Relaxed structures: Cr3CN

In Cr3CN, a fraction x of the Cr atoms was replaced by Ni. Every composition used one cell of 10 atoms with 6 of these sites, and the atoms and the lattice relaxed.

Cr3CN (Cmcm), relaxed in BEEF-vdW (VASP):
{"group": "Cmcm", "cell": {"a": 2.784, "b": 9.241, "c": 6.894}, "sites": [["C", "4c", 0, 0.2506, 0.25], ["Cr", "4c", 0, 0.0982, 0.75], ["Cr", "8f", 0, 0.3531, 0.571], ["N", "4a", 0, 0, 0]]}

Cr3Ni3C2N2 (Cm), spin-polarized, relaxed in BEEF-vdW (VASP) (doubtful):
{"group": "Cm", "cell": {"a": 9.459, "b": 2.771, "c": 6.878, "beta": 92.67}, "sites": [["C", "2a", 0.248, 0, 0.7566], ["C", "2a", 0.2556, 0.5, 0.2166], ["Cr", "2a", 0.1578, 0.5, 0.9499], ["Cr", "2a", 0.345, 0, 0.428], ["Cr", "2a", 0.3934, 0.5, 0.7521], ["N", "2a", 0.0142, 0, 0.9779], ["N", "2a", 0.4792, 0.5, 0.5075], ["Ni", "2a", 0.0949, 0, 0.2591], ["Ni", "2a", 0.1389, 0.5, 0.5802], ["Ni", "2a", 0.3731, 0, 0.0722]]}

Ni3CN (Cmcm), unstable to distortion according to a learned potential, relaxed in BEEF-vdW (VASP):
{"group": "Cmcm", "cell": {"a": 2.786, "b": 9.626, "c": 6.665}, "sites": [["C", "4c", 0, 0.2403, 0.25], ["N", "4a", 0, 0, 0], ["Ni", "4c", 0, 0.1102, 0.75], ["Ni", "8f", 0, 0.3532, 0.5717]]}
